Relaxed structures from a DFT study of an adlayer of SiH3 on Rh(211)

They can include metastable forms and reference structures, such as a clean host or a free molecule. Learned potentials proposed many of the starting structures, and made any amorphous part.

A slab (H3Rh72Si), relaxed in rev-vdW-DF2 with the first 36 atoms held:
76
Lattice="10.4379 0 0 -2.0876 10.227 0 0 0 25" pbc="T T F"
Rh 9.394 0.852 6
Rh 7.307 2.557 6
Rh 5.219 4.261 6
Rh 3.131 5.966 6
Rh 1.044 7.67 6
Rh -1.044 9.375 6
Rh 3.479 0 6.778
Rh 1.392 1.704 6.778
Rh -0.696 3.409 6.778
Rh 7.654 5.114 6.778
Rh 5.567 6.818 6.778
Rh 3.479 8.523 6.778
Rh 5.915 0.852 7.556
Rh 3.827 2.557 7.556
Rh 1.74 4.261 7.556
Rh -0.348 5.966 7.556
Rh 8.002 7.67 7.556
Rh 5.915 9.375 7.556
Rh 0 0 8.334
Rh 8.35 1.704 8.334
Rh 6.263 3.409 8.334
Rh 4.175 5.114 8.334
Rh 2.088 6.818 8.334
Rh 0 8.523 8.334
Rh 2.436 0.852 9.112
Rh 0.348 2.557 9.112
Rh 8.698 4.261 9.112
Rh 6.611 5.966 9.112
Rh 4.523 7.67 9.112
Rh 2.436 9.375 9.112
Rh 6.959 0 9.89
Rh 4.871 1.704 9.89
Rh 2.783 3.409 9.89
Rh 0.696 5.114 9.89
Rh -1.392 6.818 9.89
Rh 6.959 8.523 9.89
Rh 7.308 2.53 10.617
Rh 5.21 4.25 10.636
Rh 3.106 5.961 10.617
Rh 9.388 0.834 10.653
Rh 1.027 7.66 10.653
Rh -1.054 9.362 10.654
Rh 1.377 1.68 11.41
Rh 9.724 3.388 11.403
Rh 7.628 5.093 11.415
Rh 5.552 6.788 11.415
Rh 3.462 8.501 11.403
Rh 1.371 10.208 11.41
Rh 5.912 0.858 12.197
Rh 3.826 2.554 12.19
Rh 1.747 4.26 12.196
Rh -0.349 5.973 12.177
Rh 7.98 7.643 12.199
Rh 5.922 9.375 12.178
Rh 8.364 1.699 13.024
Rh 6.313 3.386 12.975
Rh 4.143 5.159 12.974
Rh 2.08 6.829 13.024
Rh -0.007 8.521 13.044
Rh -2.087 10.22 13.044
Rh 2.438 0.854 13.717
Rh 0.341 2.538 13.698
Rh 8.719 4.254 13.701
Rh 4.511 7.689 13.7
Rh 2.417 9.363 13.698
Rh 6.569 5.914 13.908
Rh 0.656 5.081 14.439
Rh 9.027 6.774 14.426
Rh 6.919 8.495 14.425
Rh 4.848 10.18 14.441
Rh 4.893 1.71 14.509
Rh 2.784 3.433 14.508
Si 5.081 4.092 14.858
H 1.92 4.543 15.544
H 6.145 5.401 15.474
H 6.144 1.074 15.55

A slab (H3Rh72Si), relaxed in rev-vdW-DF2 with the first 36 atoms held:
76
Lattice="10.4379 0 0 -2.0876 10.227 0 0 0 25" pbc="T T F"
Rh 9.394 0.852 6
Rh 7.307 2.557 6
Rh 5.219 4.261 6
Rh 3.131 5.966 6
Rh 1.044 7.67 6
Rh -1.044 9.375 6
Rh 3.479 0 6.778
Rh 1.392 1.704 6.778
Rh -0.696 3.409 6.778
Rh 7.654 5.114 6.778
Rh 5.567 6.818 6.778
Rh 3.479 8.523 6.778
Rh 5.915 0.852 7.556
Rh 3.827 2.557 7.556
Rh 1.74 4.261 7.556
Rh -0.348 5.966 7.556
Rh 8.002 7.67 7.556
Rh 5.915 9.375 7.556
Rh 0 0 8.334
Rh 8.35 1.704 8.334
Rh 6.263 3.409 8.334
Rh 4.175 5.114 8.334
Rh 2.088 6.818 8.334
Rh 0 8.523 8.334
Rh 2.436 0.852 9.112
Rh 0.348 2.557 9.112
Rh 8.698 4.261 9.112
Rh 6.611 5.966 9.112
Rh 4.523 7.67 9.112
Rh 2.436 9.375 9.112
Rh 6.959 0 9.89
Rh 4.871 1.704 9.89
Rh 2.783 3.409 9.89
Rh 0.696 5.114 9.89
Rh -1.392 6.818 9.89
Rh 6.959 8.523 9.89
Rh 9.385 0.837 10.658
Rh 7.295 2.541 10.659
Rh 5.207 4.247 10.661
Rh 3.118 5.951 10.659
Rh 1.031 7.658 10.658
Rh -1.052 9.365 10.659
Rh 1.38 1.686 11.408
Rh 9.731 3.38 11.4
Rh 7.642 5.096 11.391
Rh 5.552 6.802 11.391
Rh 3.453 8.505 11.4
Rh 1.376 10.212 11.408
Rh 5.899 0.857 12.198
Rh 3.825 2.554 12.202
Rh 1.748 4.246 12.198
Rh -0.343 5.959 12.183
Rh 8.004 7.672 12.179
Rh 5.907 9.379 12.183
Rh 10.433 0.001 13.047
Rh 8.342 1.707 13.037
Rh 6.261 3.421 13.026
Rh 4.188 5.114 13.026
Rh 2.092 6.81 13.037
Rh 0.002 8.518 13.047
Rh 2.389 0.795 13.75
Rh 0.316 2.556 13.697
Rh 8.682 4.258 13.691
Rh 6.606 5.96 13.693
Rh 4.523 7.654 13.691
Rh 2.441 9.343 13.697
Rh 0.628 5.093 14.423
Rh 9.007 6.778 14.418
Rh 6.927 8.476 14.418
Rh 4.865 10.157 14.423
Rh 4.954 1.645 14.507
Rh 2.709 3.478 14.507
Si 3.066 1.626 15.825
H 4.94 1.587 16.151
H 2.655 3.453 16.151
H 2.695 1.17 17.196

A slab (H6Rh72Si2), relaxed in rev-vdW-DF2 with the first 36 atoms held:
80
Lattice="10.4379 0 0 -2.0876 10.227 0 0 0 25" pbc="T T F"
Rh 9.394 0.852 6
Rh 7.307 2.557 6
Rh 5.219 4.261 6
Rh 3.131 5.966 6
Rh 1.044 7.67 6
Rh -1.044 9.375 6
Rh 3.479 0 6.778
Rh 1.392 1.704 6.778
Rh -0.696 3.409 6.778
Rh 7.654 5.114 6.778
Rh 5.567 6.818 6.778
Rh 3.479 8.523 6.778
Rh 5.915 0.852 7.556
Rh 3.827 2.557 7.556
Rh 1.74 4.261 7.556
Rh -0.348 5.966 7.556
Rh 8.002 7.67 7.556
Rh 5.915 9.375 7.556
Rh 0 0 8.334
Rh 8.35 1.704 8.334
Rh 6.263 3.409 8.334
Rh 4.175 5.114 8.334
Rh 2.088 6.818 8.334
Rh 0 8.523 8.334
Rh 2.436 0.852 9.112
Rh 0.348 2.557 9.112
Rh 8.698 4.261 9.112
Rh 6.611 5.966 9.112
Rh 4.523 7.67 9.112
Rh 2.436 9.375 9.112
Rh 6.959 0 9.89
Rh 4.871 1.704 9.89
Rh 2.783 3.409 9.89
Rh 0.696 5.114 9.89
Rh -1.392 6.818 9.89
Rh 6.959 8.523 9.89
Rh 9.395 0.828 10.616
Rh 7.303 2.541 10.63
Rh 5.203 4.242 10.588
Rh 3.116 5.958 10.63
Rh 1.02 7.666 10.616
Rh -1.054 9.363 10.65
Rh 1.372 1.693 11.419
Rh 9.722 3.389 11.432
Rh 7.643 5.09 11.42
Rh 5.545 6.801 11.42
Rh 3.464 8.499 11.432
Rh 1.384 10.205 11.42
Rh 5.918 0.846 12.198
Rh 3.83 2.56 12.202
Rh 1.734 4.263 12.198
Rh -0.362 5.946 12.213
Rh 8.007 7.676 12.173
Rh 5.898 9.356 12.213
Rh 8.401 1.679 12.975
Rh 6.249 3.445 12.952
Rh 4.214 5.106 12.954
Rh 2.053 6.863 12.976
Rh -0.004 8.526 13.023
Rh -2.083 10.224 13.023
Rh 2.402 0.813 13.726
Rh 0.368 2.564 13.722
Rh 6.625 5.983 13.71
Rh 2.438 9.398 13.723
Rh 8.653 4.203 13.911
Rh 4.476 7.615 13.91
Rh 6.991 0.005 14.514
Rh 4.908 1.757 14.541
Rh 2.825 3.455 14.54
Rh 0.695 5.147 14.514
Rh 9.004 6.808 14.453
Rh 6.959 8.479 14.452
Si 7.192 2.384 14.868
Si 2.986 5.819 14.868
H 3.1 1.633 15.129
H 4.38 3.236 15.32
H 8.201 3.677 15.485
H -0.127 6.302 15.529
H 4.052 7.07 15.484
H 6.198 9.656 15.528

A slab (H6Rh72Si2), relaxed in rev-vdW-DF2 with the first 36 atoms held:
80
Lattice="10.4379 0 0 -2.0876 10.227 0 0 0 25" pbc="T T F"
Rh 9.394 0.852 6
Rh 7.307 2.557 6
Rh 5.219 4.261 6
Rh 3.131 5.966 6
Rh 1.044 7.67 6
Rh -1.044 9.375 6
Rh 3.479 0 6.778
Rh 1.392 1.704 6.778
Rh -0.696 3.409 6.778
Rh 7.654 5.114 6.778
Rh 5.567 6.818 6.778
Rh 3.479 8.523 6.778
Rh 5.915 0.852 7.556
Rh 3.827 2.557 7.556
Rh 1.74 4.261 7.556
Rh -0.348 5.966 7.556
Rh 8.002 7.67 7.556
Rh 5.915 9.375 7.556
Rh 0 0 8.334
Rh 8.35 1.704 8.334
Rh 6.263 3.409 8.334
Rh 4.175 5.114 8.334
Rh 2.088 6.818 8.334
Rh 0 8.523 8.334
Rh 2.436 0.852 9.112
Rh 0.348 2.557 9.112
Rh 8.698 4.261 9.112
Rh 6.611 5.966 9.112
Rh 4.523 7.67 9.112
Rh 2.436 9.375 9.112
Rh 6.959 0 9.89
Rh 4.871 1.704 9.89
Rh 2.783 3.409 9.89
Rh 0.696 5.114 9.89
Rh -1.392 6.818 9.89
Rh 6.959 8.523 9.89
Rh 9.371 0.843 10.614
Rh 7.302 2.533 10.614
Rh 5.212 4.252 10.632
Rh 3.109 5.957 10.614
Rh 1.039 7.646 10.614
Rh -1.052 9.366 10.632
Rh 1.381 1.676 11.426
Rh 9.728 3.392 11.412
Rh 7.628 5.097 11.427
Rh 5.557 6.789 11.426
Rh 3.465 8.505 11.412
Rh 1.366 10.211 11.427
Rh 5.913 0.868 12.198
Rh 3.807 2.532 12.211
Rh 1.754 4.262 12.198
Rh -0.349 5.981 12.198
Rh 7.982 7.645 12.211
Rh 5.93 9.376 12.198
Rh 10.412 0.04 12.98
Rh 8.355 1.711 13.003
Rh 6.307 3.392 12.981
Rh 4.149 5.153 12.98
Rh 2.093 6.825 13.004
Rh 0.044 8.505 12.981
Rh 0.333 2.569 13.71
Rh 8.713 4.249 13.71
Rh 4.507 7.683 13.71
Rh 2.451 9.362 13.71
Rh 2.404 0.814 13.913
Rh 6.58 5.928 13.913
Rh 4.898 1.713 14.521
Rh 2.788 3.438 14.522
Rh 0.669 5.081 14.462
Rh -1.366 6.826 14.521
Rh 6.963 8.552 14.522
Rh 4.844 10.194 14.462
Si 5.085 4.099 14.868
Si -1.177 9.212 14.868
H 1.968 0.279 15.479
H 6.202 1.127 15.546
H 6.142 5.392 15.479
H -0.063 6.239 15.547
H 6.127 9.709 15.55
H 1.952 4.595 15.551

A slab (H6Rh72Si2), relaxed in rev-vdW-DF2 with the first 36 atoms held:
80
Lattice="10.4379 0 0 -2.0876 10.227 0 0 0 25" pbc="T T F"
Rh 9.394 0.852 6
Rh 7.307 2.557 6
Rh 5.219 4.261 6
Rh 3.131 5.966 6
Rh 1.044 7.67 6
Rh -1.044 9.375 6
Rh 3.479 0 6.778
Rh 1.392 1.704 6.778
Rh -0.696 3.409 6.778
Rh 7.654 5.114 6.778
Rh 5.567 6.818 6.778
Rh 3.479 8.523 6.778
Rh 5.915 0.852 7.556
Rh 3.827 2.557 7.556
Rh 1.74 4.261 7.556
Rh -0.348 5.966 7.556
Rh 8.002 7.67 7.556
Rh 5.915 9.375 7.556
Rh 0 0 8.334
Rh 8.35 1.704 8.334
Rh 6.263 3.409 8.334
Rh 4.175 5.114 8.334
Rh 2.088 6.818 8.334
Rh 0 8.523 8.334
Rh 2.436 0.852 9.112
Rh 0.348 2.557 9.112
Rh 8.698 4.261 9.112
Rh 6.611 5.966 9.112
Rh 4.523 7.67 9.112
Rh 2.436 9.375 9.112
Rh 6.959 0 9.89
Rh 4.871 1.704 9.89
Rh 2.783 3.409 9.89
Rh 0.696 5.114 9.89
Rh -1.392 6.818 9.89
Rh 6.959 8.523 9.89
Rh 9.396 0.846 10.647
Rh 7.314 2.541 10.611
Rh 5.209 4.252 10.634
Rh 3.114 5.964 10.611
Rh 1.027 7.67 10.643
Rh -1.053 9.364 10.652
Rh 1.384 1.68 11.415
Rh 9.726 3.389 11.405
Rh 7.629 5.099 11.413
Rh 5.539 6.799 11.438
Rh 3.466 8.51 11.433
Rh 1.374 10.202 11.422
Rh 5.925 0.851 12.195
Rh 3.829 2.545 12.194
Rh 1.747 4.25 12.207
Rh -0.354 5.963 12.176
Rh 7.977 7.647 12.186
Rh 5.919 9.377 12.184
Rh 8.361 1.701 13.026
Rh 6.314 3.386 12.966
Rh 4.164 5.132 12.964
Rh 2.052 6.786 12.964
Rh -0.036 8.528 13.034
Rh 8.345 10.222 13.035
Rh 2.398 0.872 13.739
Rh 0.332 2.544 13.706
Rh 8.724 4.254 13.704
Rh 2.391 9.393 13.807
Rh 6.593 5.902 13.903
Rh 4.522 7.647 13.863
Rh 9.039 6.78 14.427
Rh 6.99 8.486 14.449
Rh 6.972 0.01 14.471
Rh 4.931 1.752 14.536
Rh 2.788 3.442 14.518
Rh 0.662 5.106 14.462
Si 5.088 4.109 14.872
H 3.732 0.321 14.968
Si 2.513 7.459 15.091
H 5.33 8.565 15.231
H 6.308 1.278 15.493
H 6.18 5.37 15.475
H 1.84 4.445 15.59
H 2.322 7.219 16.558

A slab (H6Rh72Si2), relaxed in rev-vdW-DF2 with the first 36 atoms held:
80
Lattice="10.4379 0 0 -2.0876 10.227 0 0 0 25" pbc="T T F"
Rh 9.394 0.852 6
Rh 7.307 2.557 6
Rh 5.219 4.261 6
Rh 3.131 5.966 6
Rh 1.044 7.67 6
Rh -1.044 9.375 6
Rh 3.479 0 6.778
Rh 1.392 1.704 6.778
Rh -0.696 3.409 6.778
Rh 7.654 5.114 6.778
Rh 5.567 6.818 6.778
Rh 3.479 8.523 6.778
Rh 5.915 0.852 7.556
Rh 3.827 2.557 7.556
Rh 1.74 4.261 7.556
Rh -0.348 5.966 7.556
Rh 8.002 7.67 7.556
Rh 5.915 9.375 7.556
Rh 0 0 8.334
Rh 8.35 1.704 8.334
Rh 6.263 3.409 8.334
Rh 4.175 5.114 8.334
Rh 2.088 6.818 8.334
Rh 0 8.523 8.334
Rh 2.436 0.852 9.112
Rh 0.348 2.557 9.112
Rh 8.698 4.261 9.112
Rh 6.611 5.966 9.112
Rh 4.523 7.67 9.112
Rh 2.436 9.375 9.112
Rh 6.959 0 9.89
Rh 4.871 1.704 9.89
Rh 2.783 3.409 9.89
Rh 0.696 5.114 9.89
Rh -1.392 6.818 9.89
Rh 6.959 8.523 9.89
Rh 9.384 0.836 10.642
Rh 7.284 2.543 10.635
Rh 5.206 4.252 10.648
Rh 3.12 5.948 10.642
Rh -1.047 9.358 10.635
Rh 1.033 7.656 10.651
Rh 1.382 1.687 11.434
Rh 9.72 3.375 11.414
Rh 7.64 5.093 11.398
Rh 5.554 6.803 11.398
Rh 3.456 8.5 11.408
Rh 1.379 10.213 11.423
Rh 5.904 0.854 12.204
Rh 3.83 2.562 12.209
Rh 1.736 4.252 12.179
Rh -0.348 5.969 12.173
Rh 8.002 7.675 12.192
Rh 5.912 9.373 12.174
Rh 0.014 0.002 13.019
Rh 8.332 1.737 13.035
Rh 6.262 3.436 13.034
Rh 4.194 5.127 13.011
Rh 2.098 6.793 13.01
Rh -0.015 8.482 13.039
Rh 8.689 4.278 13.705
Rh 6.604 5.951 13.698
Rh 4.521 7.663 13.703
Rh 2.449 9.323 13.722
Rh 2.395 0.807 13.808
Rh 0.325 2.567 13.752
Rh 0.634 5.115 14.445
H 0.683 9.343 14.445
Rh 4.935 1.684 14.545
Rh 2.745 3.513 14.507
Rh 9.005 6.766 14.454
Rh 6.942 8.492 14.469
Rh 4.876 10.166 14.479
H 5.868 3.165 14.715
Si 9.222 0.633 14.971
H 1.99 4.716 15.516
H 8.206 7.922 15.534
H 6.155 1.036 15.605
Si 3.042 1.685 15.847
H 9.671 1.167 16.304

A slab (H9Rh72Si3), relaxed in rev-vdW-DF2 with the first 36 atoms held:
84
Lattice="10.4379 0 0 -2.0876 10.227 0 0 0 25" pbc="T T F"
Rh 9.394 0.852 6
Rh 7.307 2.557 6
Rh 5.219 4.261 6
Rh 3.131 5.966 6
Rh 1.044 7.67 6
Rh -1.044 9.375 6
Rh 3.479 0 6.778
Rh 1.392 1.704 6.778
Rh -0.696 3.409 6.778
Rh 7.654 5.114 6.778
Rh 5.567 6.818 6.778
Rh 3.479 8.523 6.778
Rh 5.915 0.852 7.556
Rh 3.827 2.557 7.556
Rh 1.74 4.261 7.556
Rh -0.348 5.966 7.556
Rh 8.002 7.67 7.556
Rh 5.915 9.375 7.556
Rh 0 0 8.334
Rh 8.35 1.704 8.334
Rh 6.263 3.409 8.334
Rh 4.175 5.114 8.334
Rh 2.088 6.818 8.334
Rh 0 8.523 8.334
Rh 2.436 0.852 9.112
Rh 0.348 2.557 9.112
Rh 8.698 4.261 9.112
Rh 6.611 5.966 9.112
Rh 4.523 7.67 9.112
Rh 2.436 9.375 9.112
Rh 6.959 0 9.89
Rh 4.871 1.704 9.89
Rh 2.783 3.409 9.89
Rh 0.696 5.114 9.89
Rh -1.392 6.818 9.89
Rh 6.959 8.523 9.89
Rh 9.38 0.835 10.58
Rh 7.297 2.545 10.623
Rh 5.205 4.245 10.579
Rh 3.122 5.954 10.623
Rh 1.03 7.653 10.579
Rh -1.053 9.364 10.623
Rh 1.381 1.688 11.437
Rh 9.729 3.395 11.438
Rh 7.644 5.097 11.437
Rh 5.553 6.804 11.437
Rh 3.469 8.506 11.438
Rh 1.378 10.213 11.437
Rh 5.919 0.857 12.191
Rh 3.818 2.545 12.235
Rh 1.744 4.267 12.191
Rh -0.358 5.953 12.235
Rh 8.007 7.676 12.191
Rh 5.905 9.362 12.235
Rh 10.415 0.042 12.947
Rh 8.397 1.69 12.945
Rh 6.239 3.451 12.946
Rh 4.221 5.099 12.945
Rh 2.065 6.86 12.946
Rh 0.047 8.508 12.946
Rh 0.387 2.604 13.742
Rh 6.651 6.014 13.742
Rh 2.475 9.422 13.741
Rh 2.4 0.808 13.913
Rh 8.663 4.217 13.912
Rh 4.488 7.626 13.912
Rh 7.008 0.029 14.554
Rh 4.89 1.758 14.555
Rh 2.832 3.437 14.554
Rh 0.715 5.168 14.555
Rh -1.344 6.846 14.554
Rh 6.977 8.574 14.554
Si 7.187 2.409 14.85
Si 3.011 5.818 14.85
Si -1.161 9.228 14.851
H 1.908 0.203 15.519
H 8.171 3.609 15.518
H 3.994 7.02 15.518
H 7.704 0.915 15.784
H 5.626 2.611 15.787
H 3.529 4.323 15.784
H 1.452 6.02 15.787
H -0.648 7.732 15.784
H 7.715 9.428 15.785

A slab (H9Rh72Si3), relaxed in rev-vdW-DF2 with the first 36 atoms held:
84
Lattice="10.4379 0 0 -2.0876 10.227 0 0 0 25" pbc="T T F"
Rh 9.394 0.852 6
Rh 7.307 2.557 6
Rh 5.219 4.261 6
Rh 3.131 5.966 6
Rh 1.044 7.67 6
Rh -1.044 9.375 6
Rh 3.479 0 6.778
Rh 1.392 1.704 6.778
Rh -0.696 3.409 6.778
Rh 7.654 5.114 6.778
Rh 5.567 6.818 6.778
Rh 3.479 8.523 6.778
Rh 5.915 0.852 7.556
Rh 3.827 2.557 7.556
Rh 1.74 4.261 7.556
Rh -0.348 5.966 7.556
Rh 8.002 7.67 7.556
Rh 5.915 9.375 7.556
Rh 0 0 8.334
Rh 8.35 1.704 8.334
Rh 6.263 3.409 8.334
Rh 4.175 5.114 8.334
Rh 2.088 6.818 8.334
Rh 0 8.523 8.334
Rh 2.436 0.852 9.112
Rh 0.348 2.557 9.112
Rh 8.698 4.261 9.112
Rh 6.611 5.966 9.112
Rh 4.523 7.67 9.112
Rh 2.436 9.375 9.112
Rh 6.959 0 9.89
Rh 4.871 1.704 9.89
Rh 2.783 3.409 9.89
Rh 0.696 5.114 9.89
Rh -1.392 6.818 9.89
Rh 6.959 8.523 9.89
Rh 9.379 0.846 10.631
Rh 7.276 2.553 10.618
Rh 5.208 4.248 10.647
Rh 3.134 5.935 10.618
Rh 1.041 7.655 10.631
Rh -1.057 9.359 10.576
Rh 1.378 1.692 11.432
Rh 9.733 3.384 11.437
Rh 7.655 5.105 11.411
Rh 5.559 6.817 11.411
Rh 3.457 8.508 11.437
Rh 1.383 10.211 11.432
Rh 5.887 0.841 12.24
Rh 3.831 2.561 12.209
Rh 1.734 4.231 12.24
Rh -0.336 5.966 12.195
Rh 8.013 7.684 12.204
Rh 5.913 9.387 12.195
Rh -0.021 8.561 12.946
Rh -2.046 10.214 12.946
Rh 8.301 1.758 12.966
Rh 6.263 3.441 13.008
Rh 4.207 5.12 13.008
Rh 2.15 6.78 12.966
Rh 8.695 4.312 13.728
Rh 6.616 5.972 13.7
Rh 4.573 7.677 13.728
Rh 2.424 0.838 13.758
Rh 0.268 2.518 13.924
Rh 2.414 9.289 13.924
Rh 6.97 0.019 14.549
Rh 4.951 1.688 14.517
Rh 2.751 3.484 14.517
Rh 0.712 5.128 14.549
Rh -1.393 6.868 14.543
Rh 7.008 8.531 14.543
Si 9.252 0.679 14.851
Si 0.902 7.497 14.851
H -0.273 1.895 15.537
H 1.911 8.634 15.537
H 7.67 0.855 15.798
H 1.392 5.981 15.798
H -0.657 7.699 15.793
H 7.675 9.419 15.793
Si 3.078 1.639 15.851
H 4.895 1.658 16.173
H 2.733 3.423 16.173
H 2.685 1.158 17.209

A slab (H12Rh72Si4), relaxed in rev-vdW-DF2 with the first 36 atoms held:
88
Lattice="10.4379 0 0 -2.0876 10.227 0 0 0 25" pbc="T T F"
Rh 9.394 0.852 6
Rh 7.307 2.557 6
Rh 5.219 4.261 6
Rh 3.131 5.966 6
Rh 1.044 7.67 6
Rh -1.044 9.375 6
Rh 3.479 0 6.778
Rh 1.392 1.704 6.778
Rh -0.696 3.409 6.778
Rh 7.654 5.114 6.778
Rh 5.567 6.818 6.778
Rh 3.479 8.523 6.778
Rh 5.915 0.852 7.556
Rh 3.827 2.557 7.556
Rh 1.74 4.261 7.556
Rh -0.348 5.966 7.556
Rh 8.002 7.67 7.556
Rh 5.915 9.375 7.556
Rh 0 0 8.334
Rh 8.35 1.704 8.334
Rh 6.263 3.409 8.334
Rh 4.175 5.114 8.334
Rh 2.088 6.818 8.334
Rh 0 8.523 8.334
Rh 2.436 0.852 9.112
Rh 0.348 2.557 9.112
Rh 8.698 4.261 9.112
Rh 6.611 5.966 9.112
Rh 4.523 7.67 9.112
Rh 2.436 9.375 9.112
Rh 6.959 0 9.89
Rh 4.871 1.704 9.89
Rh 2.783 3.409 9.89
Rh 0.696 5.114 9.89
Rh -1.392 6.818 9.89
Rh 6.959 8.523 9.89
Rh 9.373 0.852 10.631
Rh 7.312 2.545 10.633
Rh 5.209 4.248 10.633
Rh 3.11 5.965 10.631
Rh 1.049 7.658 10.633
Rh -1.054 9.361 10.633
Rh 1.388 1.671 11.403
Rh 9.733 3.41 11.425
Rh 7.637 5.09 11.438
Rh 5.564 6.784 11.403
Rh 3.47 8.524 11.424
Rh 1.374 10.204 11.438
Rh 5.919 0.85 12.209
Rh 3.823 2.561 12.185
Rh 1.723 4.272 12.207
Rh -0.344 5.964 12.209
Rh 7.998 7.674 12.185
Rh 5.899 9.385 12.206
Rh 10.412 0.042 13.002
Rh 8.338 1.697 12.987
Rh 6.275 3.406 13.001
Rh 4.149 5.155 13.002
Rh 2.076 6.811 12.987
Rh 0.013 8.519 13
Rh 0.337 2.51 13.732
Rh 4.512 7.623 13.731
Rh 2.413 0.869 13.756
Rh 8.616 4.239 13.841
Rh 6.588 5.983 13.756
Rh 2.353 9.352 13.841
Rh 4.847 1.742 14.475
Rh 2.788 3.406 14.48
Rh 9.022 6.855 14.475
Rh 6.963 8.52 14.481
Rh 6.986 0.054 14.659
Rh 0.723 5.167 14.66
Si 5.037 4.089 14.952
Si -1.226 9.203 14.952
H 6.432 1.583 15.252
H 2.306 4.899 15.309
H 0.169 6.699 15.251
H 6.482 10.014 15.309
H 8.091 4.006 15.365
H 1.83 9.119 15.366
Si -0.557 3.427 15.607
Si 3.62 8.54 15.607
H 0.403 4.891 16.237
H 4.578 10.005 16.236
H 5.478 4.619 16.29
H -0.782 9.733 16.29
H 9.597 2.938 16.99
H 3.337 8.051 16.991

A slab (H12Rh72Si4), relaxed in rev-vdW-DF2 with the first 36 atoms held:
88
Lattice="10.4379 0 0 -2.0876 10.227 0 0 0 25" pbc="T T F"
Rh 9.394 0.852 6
Rh 7.307 2.557 6
Rh 5.219 4.261 6
Rh 3.131 5.966 6
Rh 1.044 7.67 6
Rh -1.044 9.375 6
Rh 3.479 0 6.778
Rh 1.392 1.704 6.778
Rh -0.696 3.409 6.778
Rh 7.654 5.114 6.778
Rh 5.567 6.818 6.778
Rh 3.479 8.523 6.778
Rh 5.915 0.852 7.556
Rh 3.827 2.557 7.556
Rh 1.74 4.261 7.556
Rh -0.348 5.966 7.556
Rh 8.002 7.67 7.556
Rh 5.915 9.375 7.556
Rh 0 0 8.334
Rh 8.35 1.704 8.334
Rh 6.263 3.409 8.334
Rh 4.175 5.114 8.334
Rh 2.088 6.818 8.334
Rh 0 8.523 8.334
Rh 2.436 0.852 9.112
Rh 0.348 2.557 9.112
Rh 8.698 4.261 9.112
Rh 6.611 5.966 9.112
Rh 4.523 7.67 9.112
Rh 2.436 9.375 9.112
Rh 6.959 0 9.89
Rh 4.871 1.704 9.89
Rh 2.783 3.409 9.89
Rh 0.696 5.114 9.89
Rh -1.392 6.818 9.89
Rh 6.959 8.523 9.89
Rh 9.379 0.841 10.63
Rh 7.309 2.528 10.616
Rh 5.208 4.247 10.635
Rh 3.103 5.962 10.616
Rh 1.036 7.653 10.63
Rh -1.051 9.366 10.633
Rh 1.394 1.679 11.425
Rh 9.732 3.407 11.402
Rh 7.647 5.102 11.421
Rh 5.557 6.808 11.421
Rh 3.479 8.512 11.402
Rh 1.366 10.225 11.425
Rh 5.922 0.847 12.22
Rh 3.822 2.551 12.245
Rh 1.733 4.267 12.22
Rh -0.334 5.96 12.221
Rh 7.988 7.653 12.186
Rh 5.906 9.387 12.221
Rh 6.299 3.374 12.943
Rh 4.134 5.142 12.944
Rh 10.421 0.031 13.015
Rh 8.343 1.719 12.994
Rh 2.104 6.814 12.994
Rh 0.034 8.512 13.015
Rh 2.422 0.836 13.746
Rh 0.297 2.517 13.714
Rh 8.699 4.244 13.71
Rh 4.506 7.667 13.71
Rh 2.407 9.317 13.714
Rh 6.578 5.926 13.9
Rh 9.005 6.831 14.471
Rh 6.98 8.485 14.471
Rh 0.662 5.2 14.591
Rh 4.962 10.211 14.591
Rh 4.952 1.776 14.718
Rh 2.837 3.501 14.718
Si 5.161 4.19 14.836
Si -1.196 9.189 14.955
H 0.107 6.659 15.307
H 6.504 9.96 15.306
H 6.145 5.395 15.521
H 5.766 2.747 15.783
Si 0.742 3.22 15.819
H 3.626 4.494 15.784
Si 3.006 9.894 15.819
H 4.285 1.243 16.132
H 2.448 2.742 16.132
H 0.638 4.999 16.221
H 4.771 10.146 16.221
H -0.793 9.681 16.321
H 0.277 2.78 17.17
H 2.668 9.351 17.17
